Relaxed surfaces of TiHfN2 (P63/mmc)

Miller indices refer to the conventional cell with roughly a = 3.1 Å, c = 20.4 Å. A slab's termination, or an adsorbate's site, needn't be the most stable one. Unless it was free, the lattice is the bulk crystal's, which may come from another functional.

A (10-10) slab (16 Hf, 32 N and 16 Ti atoms), relaxed in r2SCAN:
64
Lattice="3.1055 0 0 0 20.4185 0 0 0 30.2401" pbc="T T F"
Ti 0 15.314 7.938
N 1.553 13.982 8.47
N 1.553 16.646 8.47
Hf 0 12.777 9.414
Hf 0 17.85 9.414
N 1.553 11.437 10.222
N 1.553 19.19 10.222
Ti 1.553 15.314 10.319
N 0 13.994 11.137
N 0 16.634 11.137
Ti 0 10.311 11.26
Ti 0 20.316 11.26
N 1.553 1.236 11.898
N 1.553 8.973 11.898
Hf 1.553 12.734 12.079
Hf 1.553 17.894 12.079
Hf 0 2.442 12.84
Hf 0 7.767 12.84
N 0 11.465 12.945
N 0 19.163 12.945
Ti 0 15.314 13.022
N 1.553 3.747 13.677
N 1.553 6.463 13.677
Ti 1.553 10.251 13.739
Ti 1.553 20.377 13.739
N 1.553 14.03 13.875
N 1.553 16.598 13.875
Ti 0 5.105 14.53
N 0 1.255 14.576
N 0 8.955 14.576
Hf 0 12.744 14.717
Hf 0 17.884 14.717
Hf 1.553 2.534 15.523
Hf 1.553 7.675 15.523
N 1.553 11.464 15.664
Ti 1.553 15.314 15.71
N 1.553 19.164 15.664
N 0 3.821 16.365
N 0 6.388 16.365
Ti 0 0.042 16.501
Ti 0 10.168 16.501
N 0 13.956 16.563
N 0 16.672 16.563
Ti 1.553 5.105 17.218
N 1.553 1.256 17.295
N 1.553 8.953 17.295
Hf 1.553 12.651 17.4
Hf 1.553 17.976 17.4
Hf 0 2.525 18.161
Hf 0 7.685 18.161
N 0 11.446 18.342
N 0 19.182 18.342
Ti 1.553 0.102 18.98
Ti 1.553 10.107 18.98
N 1.553 3.785 19.103
N 1.553 6.424 19.103
Ti 0 5.105 19.921
N 0 1.228 20.018
N 0 8.981 20.018
Hf 1.553 2.568 20.826
Hf 1.553 7.641 20.826
N 0 3.773 21.77
N 0 6.437 21.77
Ti 1.553 5.105 22.303

A (10-12) slab (16 Hf, 32 N and 16 Ti atoms), relaxed in r2SCAN:
64
Lattice="3.1055 0 0 0 21.1151 0 0 0 29.9403" pbc="T T F"
N 0 15.681 7.927
Hf 1.553 16.764 8.762
Ti 0 14.253 9.203
N 1.553 12.775 9.436
N 0 17.943 9.931
Hf 0 11.406 10.061
N 1.553 15.285 10.258
N 1.553 9.896 10.535
Ti 1.553 18.839 11.179
Ti 0 8.516 11.251
Hf 0 16.288 11.444
N 1.553 7.069 11.544
Ti 1.553 13.607 11.66
N 0 12.126 12.039
N 0 19.967 12.098
Hf 0 5.651 12.17
N 1.553 4.14 12.65
N 1.553 17.333 12.587
Hf 1.553 10.7 12.656
N 0 14.621 12.866
N 0 9.223 13.147
Hf 1.553 21.064 13.171
Ti 0 2.746 13.304
Ti 1.553 7.849 13.641
Ti 0 18.373 13.627
N 0 6.396 14.141
Hf 1.553 15.637 14.074
Ti 0 12.97 14.236
N 0 0.952 14.476
Hf 1.553 4.937 14.75
N 1.553 11.485 14.704
N 1.553 19.404 14.708
N 0 3.464 15.237
Hf 0 10.012 15.191
N 0 16.66 15.232
N 1.553 13.997 15.464
Ti 1.553 1.979 15.704
N 1.553 8.553 15.8
Hf 0 20.427 15.867
Ti 0 7.1 16.299
Ti 1.553 17.691 16.313
Ti 1.553 12.203 16.636
N 1.553 5.726 16.793
Hf 0 15.001 16.77
N 1.553 0.328 17.074
Hf 0 4.249 17.285
N 0 10.809 17.291
N 0 18.731 17.354
Hf 1.553 9.298 17.771
N 1.553 16.097 17.842
N 1.553 2.823 17.901
Ti 0 1.342 18.28
N 0 7.88 18.397
Hf 1.553 19.777 18.496
Ti 1.553 6.433 18.689
Ti 0 17.225 18.761
N 0 5.053 19.405
N 0 20.78 19.682
Hf 1.553 3.543 19.88
N 1.553 18.121 20.009
N 0 2.175 20.504
Ti 1.553 0.696 20.737
Hf 0 19.301 21.178
N 1.553 20.383 22.014

A (10-11) slab (16 Hf, 32 N and 16 Ti atoms), relaxed in r2SCAN with the first 41 atoms held:
64
Lattice="3.1055 0 0 1.5527 20.5948 0 0 0 30.3838" pbc="T T F"
N 1.553 0.406 11.713
Ti 1.553 14.597 11.774
Ti 3.105 9.419 11.996
N 1.553 18.432 12.279
N 3.105 13.188 12.492
N 1.553 8.076 12.723
Hf 3.105 1.571 12.771
N 3.105 15.772 12.833
Hf 1.553 11.81 13.215
Ti 3.105 19.541 13.329
Hf 3.105 6.677 13.443
N 1.553 2.715 13.826
N 3.105 10.411 13.935
Hf 1.553 16.916 13.888
N 1.553 5.299 14.166
N 3.105 0.055 14.38
Ti 3.105 14.246 14.44
Ti 1.553 9.068 14.662
Ti 3.105 3.89 14.885
N 3.105 18.081 14.945
N 1.553 12.837 15.159
Hf 1.553 1.22 15.437
N 3.105 7.725 15.39
N 1.553 15.421 15.499
Hf 3.105 11.459 15.882
Ti 1.553 19.19 15.996
Hf 1.553 6.326 16.11
N 3.105 2.364 16.492
N 1.553 10.06 16.602
Hf 3.105 16.565 16.554
N 3.105 4.948 16.832
N 3.105 20.299 17.046
Ti 1.553 13.895 17.107
Ti 3.105 8.717 17.329
Ti 1.553 3.539 17.551
N 1.553 17.73 17.612
N 3.105 12.486 17.825
Hf 3.105 0.869 18.104
N 1.553 7.374 18.056
Hf 1.553 11.108 18.548
Ti 3.105 18.839 18.662
N 3.105 16.287 7.874
Hf 1.553 17.443 8.57
Ti 3.105 14.967 9.307
N 3.105 18.784 9.636
N 1.553 13.515 9.755
N 1.553 16.128 10.212
Hf 3.105 12.225 10.579
Ti 1.553 19.815 10.824
N 1.553 10.743 11.187
Hf 3.105 17.276 11.259
Hf 3.105 6.007 18.745
N 1.553 1.986 19.191
N 3.105 9.765 19.341
N 1.553 4.634 19.525
Ti 1.553 8.351 19.833
N 1.553 19.874 19.778
Ti 3.105 3.201 20.174
Hf 1.553 0.537 20.736
N 3.105 7.08 20.728
Hf 1.553 5.634 21.378
N 3.105 1.643 21.82
N 3.105 4.303 22.155
Ti 1.553 2.906 22.509

A (10-13) slab (20 Hf, 40 N and 20 Ti atoms), relaxed in r2SCAN with the first 41 atoms held:
80
Lattice="3.1055 0 0 1.5527 21.9547 0 0 0 30.3003" pbc="T T F"
Hf 1.553 9.541 11.911
N 3.105 8.009 12.27
N 3.105 13.477 12.502
Ti 1.553 6.53 12.649
N 1.553 16.192 12.611
N 3.105 18.822 12.686
N 1.553 21.537 12.795
N 3.105 5.05 13.028
Hf 1.553 3.518 13.387
Ti 3.105 11.607 13.691
N 3.105 2.006 13.753
Hf 1.553 14.331 13.804
Ti 3.105 17.013 13.9
N 1.553 10.065 14.046
Hf 1.553 19.695 13.995
Ti 1.553 0.465 14.108
Hf 3.105 8.553 14.412
N 1.553 7.021 14.771
N 1.553 12.489 15.004
N 3.105 15.204 15.113
Ti 3.105 5.541 15.15
N 1.553 17.833 15.188
N 3.105 20.548 15.297
N 1.553 4.062 15.53
Hf 3.105 2.53 15.888
Ti 1.553 10.618 16.192
N 1.553 1.018 16.254
Hf 3.105 13.343 16.305
Ti 1.553 16.025 16.401
N 3.105 9.077 16.547
Hf 3.105 18.707 16.497
Ti 1.553 21.431 16.609
Hf 1.553 7.564 16.913
N 3.105 6.032 17.272
N 3.105 11.501 17.505
N 1.553 14.216 17.614
Ti 1.553 4.553 17.651
N 3.105 16.845 17.689
N 1.553 19.56 17.798
N 3.105 3.074 18.031
Hf 1.553 1.542 18.389
N 3.105 15.021 7.75
N 1.553 18.157 7.988
Hf 1.553 16.125 8.498
Ti 3.105 13.508 8.908
N 1.553 11.98 8.989
Ti 3.105 18.724 8.975
Hf 3.105 10.552 9.439
N 1.553 8.969 9.748
N 1.553 14.416 10.053
N 3.105 17.107 10.094
N 1.553 19.772 10.239
Ti 3.105 7.489 10.314
N 1.553 6.025 10.453
Hf 3.105 4.528 10.95
N 1.553 2.951 11.223
Ti 1.553 12.553 11.245
Hf 3.105 15.323 11.278
Hf 3.105 20.691 11.397
N 3.105 11.03 11.496
Ti 1.553 17.972 11.499
Ti 3.105 1.526 11.759
Ti 3.105 9.547 18.568
N 3.105 0.043 18.822
Hf 1.553 12.285 18.776
Ti 3.105 15.091 18.921
Hf 1.553 17.719 18.957
N 1.553 8.116 19.082
Ti 3.105 20.456 19.075
Hf 3.105 6.538 19.356
N 1.553 5.047 19.853
Ti 3.105 3.581 19.992
N 1.553 15.904 20.215
N 3.105 18.598 20.247
N 1.553 2.098 20.56
Hf 3.105 0.524 20.871
N 3.105 21.029 21.33
Ti 1.553 19.513 21.407
Hf 3.105 16.944 21.551
N 1.553 17.917 22.497
